Relaxed point defects in TeInGaO6 (P321)

Each is one defect in a periodic cell, named by the atoms that it adds and removes. Nearby atoms may have rearranged, and its site needn't be the most stable one. Unless it was free, the lattice is the bulk crystal's, which may come from another functional.

O in place of one Te atom (Ga9In9O55Te8, charge +1, atomic moments summing to 0.9 μB), loosely relaxed in r2SCAN:
81
Lattice="8.6647 0 -4.7122 -4.3324 7.5039 -4.7122 4.3324 7.5039 4.7122" pbc="T T T"
Ga 1.669 7.418 -7.115
Ga 5.604 9.869 -7.095
Ga 5.708 5.198 -7.01
O 1.504 9.167 -6.183
O 7.193 9.157 -6.156
O 4.296 4.164 -6.109
O 0.23 6.54 -5.97
O 5.539 11.544 -5.961
O 7.219 4.388 -5.944
O 2.989 6.662 -5.885
O 5.73 6.766 -5.866
O 4.272 9.07 -5.907
Te 4.322 7.502 -4.782
In 7.159 2.617 -4.72
In 2.722 4.758 -4.73
In -1.18 7.523 -4.726
In 7.496 7.525 -4.733
In 2.746 10.254 -4.747
In 7.053 12.304 -4.698
O 7.023 0.41 -4.168
O -3.047 8.8 -4.165
O 8.806 13.239 -3.773
O 4.288 5.927 -3.679
O 2.969 8.321 -3.686
O 5.694 8.265 -3.676
O 2.876 3.07 -3.46
O 5.637 3.502 -3.499
O 0.239 8.418 -3.458
O 8.897 8.453 -3.45
O 7.138 10.576 -3.469
O 1.219 10.992 -3.46
O 1.412 5.823 -3.356
O 7.236 5.859 -3.359
O 4.31 10.842 -3.354
O 8.618 3.449 -3.341
O -1.378 5.82 -3.322
O 5.677 13.237 -3.336
Te 4.404 2.512 -2.447
Ga 5.614 5.304 -2.376
Ga 1.759 7.51 -2.361
Ga 5.596 9.713 -2.36
Te -0.023 9.991 -2.404
Te 8.623 10.036 -2.406
Ga 1.284 12.673 -2.375
Ga 1.418 2.278 -2.298
Te 0.035 5.005 -2.289
Te 8.622 5.057 -2.3
Ga 10.309 7.581 -2.309
Te 4.296 12.445 -2.288
O 3.049 1.71 -1.363
O 4.38 4.129 -1.391
O 7.231 9.207 -1.365
O 10.027 9.263 -1.351
O -0.041 11.611 -1.351
O 1.314 4.027 -1.266
O 7.135 4.471 -1.261
O 8.837 6.635 -1.268
O 1.367 9.18 -1.349
O 2.812 11.841 -1.273
O 0.279 6.587 -1.247
O 5.545 11.449 -1.247
O 2.975 6.709 -1.028
O 5.693 6.758 -1.027
O 4.278 9.078 -1.024
O 1.464 13.999 -0.919
O 0.477 1.645 -0.551
O 11.243 7.039 -0.552
In 2.778 4.79 0.01
In 7.459 7.514 0.037
In 2.743 10.224 0.05
O 0.417 14.286 0.018
Te 4.322 7.516 0.077
O 4.256 5.939 1.173
O 5.716 8.248 1.189
O 3.003 8.344 1.215
O 2.837 3.137 1.287
O 8.904 8.399 1.257
O 1.266 10.993 1.301
O 7.227 5.786 1.401
O 1.429 5.859 1.448
O 4.358 10.84 1.446

O in place of one Te atom (Ga9In9O55Te8, charge -1, atomic moments summing to 0.8 μB), loosely relaxed in r2SCAN:
81
Lattice="8.6647 0 -4.7122 -4.3324 7.5039 -4.7122 4.3324 7.5039 4.7122" pbc="T T T"
Ga 5.616 5.269 -7.094
Ga 1.743 7.52 -7.046
Ga 5.71 9.719 -6.951
O 4.363 4.108 -6.06
O 7.165 4.433 -6.023
O 0.254 6.594 -5.973
O 7.337 9.15 -6.028
O 1.386 9.183 -6.034
O 5.561 11.33 -5.979
O 2.983 6.657 -5.794
O 5.731 6.735 -5.807
O 4.279 9.033 -5.813
In 6.961 2.751 -4.782
In 6.975 12.276 -4.803
Te 8.646 0.018 -4.691
In 2.767 4.731 -4.713
In 7.559 7.377 -4.66
In -1.162 7.519 -4.695
Te 4.342 7.475 -4.704
In 2.799 10.278 -4.741
O 7.296 0.871 -3.621
O 4.298 5.902 -3.619
O -2.96 8.292 -3.599
O 3.001 8.332 -3.633
O 5.738 8.254 -3.644
O 8.596 13.438 -3.625
O 8.909 8.427 -3.457
O 2.826 3.062 -3.42
O 5.555 3.491 -3.43
O 7.184 5.724 -3.436
O -1.402 5.801 -3.382
O 1.409 5.802 -3.385
O 0.283 8.414 -3.446
O 7.155 10.611 -3.444
O 1.271 11.013 -3.43
O 5.721 13.345 -3.356
O 8.593 3.461 -3.303
O 4.344 10.897 -3.347
O 8.541 4.563 -2.54
Ga 1.283 2.237 -2.351
Te 4.323 2.51 -2.356
Ga 10.358 7.388 -2.447
Ga 1.769 7.494 -2.375
Ga 5.629 9.746 -2.377
Te 0.033 9.993 -2.39
Te 8.657 10.009 -2.424
Ga 1.29 12.775 -2.35
Te 0.012 4.998 -2.339
Ga 5.722 5.245 -2.336
Te 4.333 12.519 -2.31
O 1.434 9.181 -1.358
O 7.253 9.224 -1.365
O 10.048 9.181 -1.399
O 0.017 11.621 -1.353
O 2.91 1.698 -1.33
O 1.232 3.977 -1.277
O 4.334 4.123 -1.325
O 7.145 4.439 -1.272
O 0.273 6.585 -1.325
O 5.575 11.505 -1.271
O 2.834 11.952 -1.263
O 3.011 6.679 -1.112
O 9.062 6.684 -1.116
O 11.647 6.696 -1.079
O 5.745 6.771 -1.076
O 4.308 9.094 -1.091
O 1.384 14.28 -1.065
O -0.054 1.619 -1.046
Te 4.334 7.505 -0.008
In 7.497 7.514 0.004
In 2.748 10.254 -0.008
In 2.696 4.771 0.061
O 4.317 5.93 1.082
O 2.996 8.345 1.077
O 5.722 8.267 1.093
O 2.852 3.027 1.282
O 1.42 5.865 1.255
O 8.906 8.429 1.304
O 4.347 10.886 1.334
O 1.238 11.028 1.252
O 7.256 5.812 1.365

O in place of one Te atom (Ga9In9O55Te8, charge -3, atomic moments summing to 0.9 μB), loosely relaxed in r2SCAN:
81
Lattice="8.6647 0 -4.7122 -4.3324 7.5039 -4.7122 4.3324 7.5039 4.7122" pbc="T T T"
Ga 5.608 5.289 -7.08
Ga 5.565 9.925 -7.054
Ga 1.739 7.512 -7.039
O 7.311 9.175 -6.132
O 4.354 4.154 -6.027
O 7.16 4.435 -6.017
O 1.416 9.202 -6.047
O 0.263 6.583 -5.907
O 2.983 6.638 -5.751
O 5.743 6.733 -5.765
O 4.234 8.986 -5.849
O 5.487 11.269 -5.813
In 2.991 10.473 -4.9
In 7.565 7.592 -4.765
In 6.882 12.259 -4.823
In 2.788 4.735 -4.664
In -1.181 7.527 -4.694
Te 4.338 7.495 -4.683
In 7.15 2.783 -4.65
O 7.267 0.752 -3.678
O 5.754 8.294 -3.653
O 8.832 3.218 -3.621
O 4.361 5.907 -3.586
O -2.938 8.203 -3.614
O 3.023 8.329 -3.595
O 8.591 13.393 -3.633
O 7.431 5.843 -3.501
O 0.291 8.413 -3.462
O 2.821 3.02 -3.447
O 5.564 3.503 -3.424
O -1.414 5.796 -3.388
O 1.398 5.798 -3.386
O 8.914 8.478 -3.405
O 7.161 10.621 -3.377
O 1.337 10.986 -3.417
O 5.735 13.301 -3.257
O 4.341 10.872 -3.248
O 8.654 5.401 -2.827
Ga 1.283 2.187 -2.373
Te 4.328 2.472 -2.375
Te -0.019 4.988 -2.353
Ga 1.759 7.497 -2.391
Te 0.047 10.012 -2.423
Te 8.647 10.041 -2.353
Ga 5.696 5.185 -2.257
Ga 5.647 9.734 -2.31
Ga 1.291 12.722 -2.347
Ga 10.339 7.518 -2.234
Te 4.343 12.496 -2.221
O 1.24 3.974 -1.353
O 4.224 4.09 -1.363
O 2.9 1.687 -1.334
O 0.251 6.58 -1.34
O 1.39 9.146 -1.33
O 7.263 9.205 -1.304
O 10.099 9.302 -1.339
O 0.025 11.599 -1.342
O 11.737 6.626 -1.155
O 5.65 6.847 -1.154
O 5.58 11.477 -1.184
O 2.842 11.925 -1.194
O -0.046 1.509 -1.14
O 6.996 4.677 -1.129
O 2.926 6.655 -1.055
O 9.165 6.736 -1.06
O 1.414 14.21 -1.084
O 4.253 9.091 -1.045
In 7.518 7.305 -0.087
In 2.619 4.718 0.026
Te 4.299 7.484 0.015
In 2.694 10.219 0.027
Te 0.014 14.971 0
O 4.265 5.87 1.055
O 5.714 8.197 1.087
O 2.94 8.289 1.112
O 1.161 5.964 1.219
O 2.891 3.075 1.25
O 8.875 8.383 1.323
O 4.315 10.857 1.337
O 1.223 11.042 1.287
O 7.268 5.795 1.452

O in place of one Te atom (Ga9In9O55Te8, charge -5, atomic moments summing to 0.9 μB), loosely relaxed in r2SCAN:
81
Lattice="8.6647 0 -4.7122 -4.3324 7.5039 -4.7122 4.3324 7.5039 4.7122" pbc="T T T"
Ga 5.581 5.282 -7.079
Ga 1.714 7.586 -7.063
Ga 5.783 9.792 -6.845
O 4.335 4.121 -6.05
O 4.217 8.944 -5.952
O 7.408 9.109 -6.039
O 1.441 9.297 -6.028
O 7.171 4.465 -5.934
O 0.265 6.626 -5.891
O 2.937 6.67 -5.777
O 5.693 6.719 -5.773
O 5.381 11.168 -5.692
In 6.718 12.461 -4.964
In 3.079 10.479 -4.945
In 6.891 2.691 -4.79
In 2.762 4.735 -4.677
Te -4.268 7.511 -4.695
Te 4.292 7.511 -4.714
In 7.518 7.372 -4.611
In -1.129 7.56 -4.642
O 7.291 0.805 -3.697
O 2.99 8.396 -3.654
O 5.666 8.4 -3.742
O 9.111 3.149 -3.565
O 4.22 5.948 -3.616
O -2.892 8.247 -3.569
O 8.609 13.455 -3.612
O 5.424 3.556 -3.486
O 8.922 8.461 -3.492
O 4.604 0.934 -3.373
O 2.776 3.044 -3.43
O 0.332 8.426 -3.409
O -1.392 10.553 -3.399
O 7.14 10.697 -3.438
O 1.364 11.017 -3.382
O -1.404 5.822 -3.319
O 1.394 5.83 -3.346
O 4.316 10.921 -3.229
O 5.788 13.319 -3.2
O 7.131 6.089 -3.092
O 7.91 3.458 -3.049
Ga 1.278 2.232 -2.361
Te 4.293 2.488 -2.373
Ga 5.634 5.231 -2.396
Ga 10.368 7.324 -2.438
Ga 1.809 7.534 -2.361
Te 0.103 10.033 -2.369
Te 8.609 10.019 -2.444
Ga 1.324 12.789 -2.378
Te 0.004 5.022 -2.279
Ga 5.643 9.77 -2.348
Te 4.34 12.557 -2.233
O 10.041 9.243 -1.458
O 4.177 4.138 -1.398
O 7.252 9.144 -1.423
O 2.904 1.716 -1.29
O 1.261 4.001 -1.3
O 0.257 6.61 -1.281
O 1.466 9.198 -1.318
O 0.01 11.65 -1.332
O 5.573 6.944 -1.216
O 5.561 11.523 -1.181
O 2.845 11.996 -1.183
O 3.004 6.766 -1.088
O -0.026 1.612 -1.047
O 6.768 4.686 -0.984
O 4.289 9.188 -1.039
O 1.491 14.269 -1.04
O 9.517 6.65 -0.924
In 7.577 6.632 -0.806
Te 4.348 7.587 0.044
In 2.734 10.285 0.038
In 2.721 4.798 0.065
O 4.41 5.931 1.015
O 2.969 8.387 1.11
O 5.677 8.281 1.161
O 1.507 5.847 1.255
O 1.233 11.07 1.28
O 7.32 5.849 1.408
O 4.303 10.926 1.381
O 3.253 6.667 3.493

O in place of one In atom (Ga9In8O55Te9, charge +1), loosely relaxed in r2SCAN:
81
Lattice="8.6647 0 -4.7122 -4.3324 7.5039 -4.7122 4.3324 7.5039 4.7122" pbc="T T T"
Ga 5.628 5.295 -7.101
Ga 1.868 7.63 -7.107
Ga 5.556 9.696 -7.104
O 4.351 4.129 -6.097
O 7.262 9.165 -6.098
O 7.169 4.451 -5.965
O 1.395 9.214 -6.045
O 5.592 11.501 -5.962
O 2.978 6.696 -5.81
O 5.73 6.751 -5.783
O 4.264 9.101 -5.765
O 0.24 6.695 -5.685
O -0.584 7.393 -4.767
In 7.077 2.753 -4.725
In 2.782 4.737 -4.746
Te -4.226 7.526 -4.709
Te 4.334 7.504 -4.71
In 7.529 7.452 -4.723
In 2.726 10.265 -4.717
In 7.017 12.353 -4.644
O 0.171 8.066 -3.987
O 7.337 0.869 -3.665
O 4.28 5.929 -3.625
O 2.955 8.315 -3.622
O 5.724 8.255 -3.632
O 8.599 13.44 -3.608
O 2.842 3.069 -3.491
O -2.976 8.248 -3.539
O 8.906 8.427 -3.463
O 1.162 10.977 -3.467
O 5.575 3.513 -3.43
O -1.419 5.672 -3.407
O 1.418 5.783 -3.393
O 7.122 10.613 -3.427
O 4.329 10.884 -3.369
O 8.672 3.406 -3.349
O 7.27 5.807 -3.346
O 5.633 13.411 -3.17
Te 4.305 2.528 -2.388
Ga 5.637 5.272 -2.357
Ga 5.623 9.71 -2.368
Te 8.653 10.009 -2.42
Ga 1.31 2.211 -2.329
Te -0.016 4.973 -2.349
Te 8.678 5.009 -2.296
Ga 1.871 7.37 -2.337
Ga 10.436 7.504 -2.319
Te -0.074 10.128 -2.319
Te 4.24 12.438 -2.302
Ga 1.23 12.874 -2.298
O 1.309 9.084 -1.556
O 4.349 4.156 -1.357
O 0.257 6.622 -1.383
O 7.246 9.227 -1.356
O 10.039 9.197 -1.363
O 2.917 1.8 -1.344
O 1.237 4.023 -1.278
O -0.004 11.667 -1.283
O 2.757 11.881 -1.28
O 7.173 4.454 -1.248
O 8.936 6.588 -1.243
O 5.493 11.526 -1.22
O -0.035 1.604 -1.086
O 3.02 6.64 -1.061
O 5.743 6.764 -1.078
O 4.259 9.076 -1.1
O 1.359 14.281 -1.139
O 11.635 6.705 -1.028
In 2.738 4.737 -0.007
Te 4.356 7.5 0.01
In 7.536 7.541 0.005
In 2.769 10.238 0.048
O 4.281 5.913 1.082
O 2.976 8.321 1.067
O 5.743 8.256 1.074
O 1.218 10.996 1.224
O 2.813 3.066 1.281
O 8.926 8.406 1.334
O 1.395 5.832 1.355
O 7.238 5.827 1.407
O 4.365 10.84 1.362

O in place of one In atom (Ga9In8O55Te9, charge -1), loosely relaxed in r2SCAN:
81
Lattice="8.6647 0 -4.7122 -4.3324 7.5039 -4.7122 4.3324 7.5039 4.7122" pbc="T T T"
Ga 5.57 5.316 -7.056
Ga 1.718 7.49 -7.103
Ga 5.536 9.721 -7.095
O 4.342 4.116 -6.083
O 0.333 6.574 -6.088
O 1.406 9.21 -6.085
O 7.139 4.46 -6.035
O 7.22 9.192 -6.049
O 5.558 11.485 -6.011
O 3.008 6.668 -5.817
O 5.722 6.757 -5.763
O 4.255 9.105 -5.758
In 2.726 4.751 -4.751
In 7.046 2.722 -4.712
Te -4.252 7.523 -4.715
Te 4.31 7.51 -4.706
In 7.507 7.5 -4.707
In 2.724 10.282 -4.729
In 7.062 12.297 -4.736
O -0.644 7.306 -4.109
O 7.277 0.803 -3.67
O 4.271 5.936 -3.62
O 2.94 8.324 -3.627
O 5.706 8.264 -3.624
O 8.628 13.411 -3.635
O 2.83 3.105 -3.48
O -3.054 8.262 -3.51
O 8.943 8.438 -3.481
O 7.172 10.58 -3.478
O 1.147 10.933 -3.487
O 5.712 13.296 -3.469
O 8.63 3.41 -3.383
O 5.557 3.53 -3.445
O 7.256 5.816 -3.38
O 0.157 8.143 -3.425
O 4.313 10.885 -3.372
O 1.46 5.782 -3.305
O -1.352 5.972 -3.275
Te 4.299 2.503 -2.382
Ga 5.62 5.265 -2.371
Ga 5.617 9.763 -2.376
Te -0.085 10.027 -2.368
Te 8.663 10.011 -2.432
Ga 1.338 2.228 -2.312
Te 0.036 4.999 -2.289
Te 8.666 5.016 -2.338
Ga 1.832 7.436 -2.314
Ga 10.441 7.504 -2.341
Te 4.332 12.537 -2.341
Ga 1.295 12.831 -2.306
O 4.358 4.156 -1.359
O 1.346 9.14 -1.443
O 7.265 9.2 -1.389
O 10.056 9.203 -1.383
O 2.923 1.795 -1.345
O 7.165 4.461 -1.29
O 8.916 6.608 -1.308
O 5.572 11.468 -1.313
O 0.004 11.613 -1.344
O 2.817 11.917 -1.307
O 1.227 3.991 -1.226
O 0.296 6.58 -1.24
O -0.048 1.613 -1.093
O 3.018 6.654 -1.063
O 11.658 6.69 -1.091
O 5.736 6.768 -1.092
O 4.267 9.075 -1.102
O 1.346 14.269 -1.133
In 2.778 4.725 -0.006
Te 4.357 7.506 0.01
In 7.524 7.504 0.012
In 2.755 10.259 -0.021
O 4.3 5.913 1.079
O 2.984 8.342 1.064
O 5.735 8.281 1.067
O 8.924 8.456 1.235
O 2.776 3.069 1.293
O 1.41 5.82 1.339
O 7.222 5.757 1.3
O 4.349 10.92 1.347
O 1.259 11.037 1.25

O in place of one In atom (Ga9In8O55Te9, charge -3), loosely relaxed in r2SCAN:
81
Lattice="8.6647 0 -4.7122 -4.3324 7.5039 -4.7122 4.3324 7.5039 4.7122" pbc="T T T"
Ga 5.645 5.269 -7.084
Ga 1.798 7.514 -7.136
Ga 5.63 9.716 -7.092
O 4.328 4.117 -6.069
O 1.44 9.215 -6.117
O 7.244 9.229 -6.02
O 5.56 11.498 -5.962
O 7.149 4.403 -5.934
O 0.5 6.511 -5.904
O 3.036 6.672 -5.824
O 5.741 6.743 -5.77
O 4.292 9.096 -5.77
O -0.509 7.295 -5.425
In 7.078 2.729 -4.687
In 2.717 4.767 -4.72
Te -4.216 7.511 -4.729
Te 4.345 7.504 -4.71
In 7.523 7.517 -4.725
In 2.688 10.23 -4.704
In 7.113 12.269 -4.73
O 7.321 0.82 -3.664
O 4.292 5.919 -3.632
O 5.74 8.241 -3.613
O -2.993 8.267 -3.558
O 3.001 8.319 -3.623
O 8.647 13.413 -3.636
O 2.849 3.072 -3.519
O 5.547 3.49 -3.431
O -1.457 5.708 -3.361
O 7.261 5.808 -3.351
O 8.919 8.396 -3.407
O 0.328 8.473 -3.395
O 7.17 10.553 -3.44
O 4.337 10.835 -3.392
O 1.235 11.058 -3.429
O 5.777 13.299 -3.407
O 8.669 3.398 -3.348
O 1.403 5.806 -3.339
Ga 1.287 2.26 -2.35
Te 4.275 2.49 -2.351
Ga 5.626 5.242 -2.372
Ga 1.677 7.535 -2.373
Ga 5.63 9.715 -2.35
Te 0.008 9.981 -2.387
Te 8.661 9.993 -2.382
Te 4.333 12.451 -2.364
Te -0.064 5.025 -2.346
Te 8.666 5.002 -2.302
Ga 10.436 7.493 -2.32
Ga 1.27 12.779 -2.34
O 4.361 4.159 -1.353
O 7.258 9.17 -1.352
O 2.831 1.973 -1.296
O 1.18 4.041 -1.28
O 7.161 4.429 -1.268
O 0.237 6.592 -1.27
O 8.904 6.587 -1.26
O 1.406 9.214 -1.259
O 10.038 9.176 -1.321
O 5.602 11.419 -1.296
O 0.015 11.604 -1.332
O 2.817 11.901 -1.309
O 1.281 14.263 -1.229
O -0.053 1.606 -1.093
O 2.947 6.682 -1.097
O 5.706 6.747 -1.1
O 11.63 6.697 -1.053
O 4.273 9.068 -1.1
In 2.723 4.708 -0.037
Te 4.303 7.489 -0.012
In 7.485 7.496 0.025
In 2.752 10.28 0.014
O 4.253 5.903 1.049
O 2.976 8.328 1.093
O 5.7 8.268 1.051
O 2.819 3.126 1.344
O 7.237 5.791 1.317
O 8.877 8.384 1.329
O 4.35 10.875 1.34
O 1.232 10.983 1.289
O 1.393 5.817 1.362

O in place of one In atom (Ga9In8O55Te9, charge +2, atomic moments summing to 0.8 μB), loosely relaxed in r2SCAN:
81
Lattice="8.6647 0 -4.7122 -4.3324 7.5039 -4.7122 4.3324 7.5039 4.7122" pbc="T T T"
Ga 5.65 5.265 -7.1
Ga 1.863 7.622 -7.101
Ga 5.575 9.801 -6.986
O 4.355 4.134 -6.101
O 7.256 9.19 -6.061
O 7.173 4.458 -5.953
O 1.399 9.206 -6.036
O 5.581 11.528 -5.954
O 5.716 6.807 -5.866
O 2.973 6.692 -5.814
O 4.253 9.11 -5.775
O 0.244 6.684 -5.696
O -0.561 7.378 -4.792
In 7.073 2.766 -4.706
In 2.78 4.733 -4.746
Te 4.324 7.51 -4.723
In 7.524 7.452 -4.727
In 2.715 10.274 -4.711
In 7.004 12.323 -4.618
O 0.172 8.055 -4.01
O 7.371 0.85 -3.666
O 4.3 5.924 -3.656
O 2.952 8.318 -3.632
O 5.724 8.252 -3.65
O 8.615 13.466 -3.612
O 2.853 3.061 -3.491
O -2.944 8.247 -3.499
O 8.908 8.429 -3.466
O 1.147 10.987 -3.465
O 5.58 3.508 -3.414
O -1.414 5.662 -3.418
O 1.418 5.784 -3.396
O 7.247 5.803 -3.36
O 7.124 10.602 -3.419
O 4.336 10.876 -3.376
O 8.676 3.396 -3.327
O 5.646 13.398 -3.179
Te 4.31 2.522 -2.378
Ga 10.389 7.507 -2.368
Ga 5.625 9.693 -2.358
Te 8.657 10.008 -2.412
Ga 1.336 2.226 -2.343
Te -0.014 4.978 -2.347
Te 8.653 5.025 -2.307
Ga 5.621 5.276 -2.347
Ga 1.873 7.372 -2.341
Te -0.073 10.132 -2.304
Te 4.246 12.428 -2.309
Ga 1.252 12.86 -2.321
O 1.311 9.088 -1.56
O 0.245 6.635 -1.392
O 10.058 9.197 -1.367
O 2.921 1.786 -1.336
O 1.24 4.023 -1.278
O 4.346 4.151 -1.349
O 8.921 6.6 -1.26
O 7.252 9.226 -1.349
O -0.024 11.683 -1.287
O 2.753 11.875 -1.293
O 7.165 4.464 -1.246
O 5.49 11.52 -1.217
O 3.02 6.64 -1.059
O 11.602 6.687 -1.06
O 5.741 6.77 -1.082
O 4.255 9.074 -1.099
O 1.369 14.286 -1.134
O 0.035 1.618 -1.009
In 2.739 4.731 -0.001
Te 4.358 7.498 0.014
In 7.531 7.543 0.014
In 2.777 10.245 0.053
O 4.278 5.91 1.087
O 2.982 8.321 1.077
O 5.74 8.253 1.086
O 1.211 11.001 1.218
O 2.794 3.023 1.28
O 1.376 5.825 1.339
O 8.94 8.4 1.337
O 7.247 5.824 1.4
O 4.363 10.831 1.381
Te 4.37 7.479 4.655

O in place of one In atom (Ga9In8O55Te9, charge -2, atomic moments summing to 0.9 μB), loosely relaxed in r2SCAN:
81
Lattice="8.6647 0 -4.7122 -4.3324 7.5039 -4.7122 4.3324 7.5039 4.7122" pbc="T T T"
Ga 5.65 5.273 -7.088
Ga 1.838 7.566 -7.142
Ga 5.639 9.711 -7.104
O 4.331 4.125 -6.07
O 1.412 9.199 -6.106
O 7.248 9.221 -6.026
O 5.565 11.504 -5.956
O 7.163 4.406 -5.933
O 0.367 6.576 -5.941
O 2.992 6.691 -5.812
O 5.729 6.745 -5.778
O 4.285 9.097 -5.784
O -0.621 7.188 -5.286
In 7.09 2.735 -4.7
In 2.735 4.77 -4.718
Te -4.217 7.506 -4.732
Te 4.343 7.513 -4.713
In 7.525 7.504 -4.731
In 2.682 10.226 -4.715
In 7.101 12.279 -4.722
O 7.344 0.841 -3.666
O 4.291 5.926 -3.637
O 5.742 8.249 -3.624
O -2.976 8.257 -3.574
O 3.008 8.33 -3.62
O 8.629 13.419 -3.628
O 2.845 3.076 -3.523
O 5.562 3.501 -3.438
O -1.438 5.705 -3.353
O 1.392 5.807 -3.361
O 8.909 8.405 -3.408
O 0.346 8.465 -3.383
O 7.155 10.58 -3.428
O 4.342 10.85 -3.4
O 1.25 11.056 -3.417
O 8.68 3.4 -3.349
O 7.264 5.807 -3.348
O 5.726 13.332 -3.318
Ga 1.298 2.232 -2.352
Te 4.288 2.5 -2.39
Ga 5.626 5.248 -2.37
Ga 1.689 7.53 -2.365
Ga 5.63 9.714 -2.356
Te 0.013 9.978 -2.381
Te 8.659 10.003 -2.387
Te 4.307 12.436 -2.366
Te -0.045 5.006 -2.339
Te 8.667 5.002 -2.299
Ga 10.432 7.499 -2.321
Ga 1.251 12.771 -2.344
O 2.881 1.815 -1.377
O 4.346 4.14 -1.36
O 1.219 4.01 -1.292
O 7.159 4.427 -1.265
O 0.257 6.571 -1.262
O 8.908 6.584 -1.251
O 1.41 9.219 -1.255
O 7.251 9.198 -1.348
O 10.042 9.187 -1.332
O 5.563 11.475 -1.287
O 0.007 11.605 -1.334
O 2.833 11.919 -1.294
O 1.273 14.25 -1.237
O -0.045 1.596 -1.098
O 2.961 6.68 -1.105
O 5.716 6.747 -1.102
O 4.282 9.079 -1.099
O 11.613 6.699 -1.032
In 2.722 4.725 -0.019
Te 4.311 7.49 -0.019
In 7.496 7.512 0.008
In 2.751 10.271 0.028
O 4.263 5.902 1.041
O 5.714 8.254 1.043
O 2.984 8.322 1.091
O 2.834 3.106 1.322
O 7.268 5.805 1.346
O 8.913 8.394 1.296
O 4.354 10.861 1.345
O 1.227 10.997 1.283
O 1.394 5.823 1.369

Ga in place of one O atom (Ga10In9O53Te9, charge +1), loosely relaxed in r2SCAN:
81
Lattice="8.6647 0 -4.7122 -4.3324 7.5039 -4.7122 4.3324 7.5039 4.7122" pbc="T T T"
Ga 5.533 9.646 -7.472
Ga 5.625 5.298 -7.112
Ga 1.739 7.534 -7.126
O 1.385 9.179 -6.076
O 4.372 4.173 -6.028
O 7.17 4.49 -6.009
O 0.289 6.577 -6.011
O 7.224 9.129 -6.032
O 3.019 6.724 -5.846
O 5.753 6.787 -5.792
O 4.435 9.221 -5.798
In -1.117 7.469 -4.78
Ga 5.931 10.178 -4.824
In 7.047 12.382 -4.828
In 7.056 2.793 -4.727
In 2.772 4.773 -4.699
In 7.617 7.317 -4.651
Te 4.337 7.5 -4.732
In 2.606 10.277 -4.717
O 7.36 0.819 -3.659
O -2.897 8.123 -3.71
O 2.996 8.377 -3.68
O 5.757 8.469 -3.726
O 8.604 13.43 -3.698
O 4.317 5.985 -3.607
O 8.653 3.32 -3.481
O 8.893 8.509 -3.462
O 2.811 3.078 -3.446
O 5.542 3.536 -3.429
O -1.404 5.795 -3.425
O 1.4 5.843 -3.415
O 0.221 8.453 -3.448
O 4.401 10.853 -3.41
O 1.16 11.023 -3.444
O 5.713 13.357 -3.384
O 7.261 5.753 -3.285
O 7.157 10.627 -3.287
Ga 1.284 2.247 -2.385
Te 4.307 2.519 -2.393
Te 0 4.999 -2.375
Ga 1.749 7.514 -2.383
Ga 10.359 7.536 -2.421
Te -0.025 9.999 -2.36
Ga 1.292 12.75 -2.398
Ga 5.619 5.249 -2.286
Te 8.69 10.036 -2.332
Te 4.345 12.514 -2.345
Te 8.706 5 -2.193
Ga 5.655 9.75 -2.066
O 0.274 6.591 -1.353
O 1.389 9.179 -1.364
O 10.105 9.23 -1.361
O 2.914 1.699 -1.349
O 1.236 3.993 -1.326
O 4.27 4.122 -1.336
O 8.897 6.776 -1.311
O 0.06 11.603 -1.324
O 2.849 11.901 -1.34
O 7.016 4.456 -1.189
O 11.645 6.701 -1.184
O 7.296 9.245 -1.234
O 5.564 11.524 -1.245
O 1.395 14.231 -1.157
O -0.023 1.591 -1.109
O 2.979 6.699 -1.116
O 5.697 6.837 -1.126
O 4.229 9.102 -1.069
In 2.662 4.802 -0.003
Te 4.305 7.504 0.007
In 7.503 7.499 0.028
In 2.689 10.278 0.012
O 4.281 5.908 1.053
O 5.707 8.263 1.072
O 2.972 8.362 1.077
O 1.344 5.943 1.24
O 7.264 5.784 1.327
O 8.923 8.448 1.275
O 4.329 10.889 1.309
O 1.22 11.059 1.289
O 2.76 3.121 1.365
Te 4.327 7.488 4.612

Ga in place of one O atom (Ga10In9O53Te9, charge +3), loosely relaxed in r2SCAN:
81
Lattice="8.6647 0 -4.7122 -4.3324 7.5039 -4.7122 4.3324 7.5039 4.7122" pbc="T T T"
Ga 5.57 9.627 -7.445
Ga 1.764 7.539 -7.154
Ga 5.633 5.311 -7.111
O 4.297 4.173 -6.119
O 1.386 9.16 -6.087
O 7.152 4.487 -6.014
O 0.313 6.568 -6.048
O 7.094 9.277 -5.998
O 3.009 6.711 -5.849
O 5.743 6.793 -5.772
O 4.42 9.209 -5.771
In -1.082 7.47 -4.798
In 7.063 2.806 -4.731
In 2.732 4.768 -4.705
Te 4.302 7.46 -4.705
Ga 5.817 10.038 -4.723
In 2.556 10.236 -4.707
In 7.154 12.462 -4.745
In 7.574 7.273 -4.633
O -2.856 8.152 -3.727
O 2.972 8.36 -3.66
O 5.729 8.406 -3.661
O 8.644 13.5 -3.669
O 7.403 0.871 -3.648
O 4.31 5.944 -3.604
O 2.83 3.08 -3.467
O 8.862 8.477 -3.477
O 7.122 10.681 -3.497
O 4.442 10.838 -3.495
O 5.578 3.543 -3.427
O -1.404 5.803 -3.425
O 1.386 5.865 -3.406
O 0.184 8.46 -3.398
O 1.164 11.042 -3.412
O 5.734 13.335 -3.427
O 8.679 3.375 -3.345
O 7.321 5.719 -3.238
Ga 1.303 2.264 -2.399
Te 4.326 2.513 -2.416
Te -0.004 5.007 -2.375
Ga 10.369 7.538 -2.403
Te -0.05 10.033 -2.357
Te 8.682 10.047 -2.411
Te 4.345 12.519 -2.38
Ga 1.299 12.779 -2.397
Ga 5.657 5.241 -2.284
Ga 1.719 7.524 -2.338
Te 8.765 4.962 -2.14
Ga 5.592 9.715 -2.03
O 2.932 1.701 -1.375
O 10.069 9.244 -1.394
O 2.858 11.881 -1.38
O 1.23 4.001 -1.32
O 4.342 4.102 -1.327
O 0.255 6.59 -1.318
O 8.926 6.692 -1.269
O 1.326 9.207 -1.323
O 7.278 9.264 -1.348
O 5.562 11.501 -1.302
O -0.032 11.649 -1.332
O 7.151 4.422 -1.172
O 11.656 6.739 -1.155
O 1.409 14.252 -1.163
O -0.01 1.643 -1.099
O 2.957 6.685 -1.092
O 5.701 6.818 -1.118
O 4.174 9.075 -1.075
In 2.7 4.773 -0.034
Te 4.294 7.488 0.018
In 7.498 7.523 0.01
In 2.703 10.282 0.017
O 5.707 8.284 1.042
O 4.277 5.904 1.065
O 2.957 8.35 1.083
O 8.948 8.448 1.235
O 1.194 11.08 1.228
O 2.767 3.119 1.329
O 7.273 5.787 1.299
O 4.342 10.901 1.298
O 1.386 5.833 1.362
Te 4.363 7.54 4.608
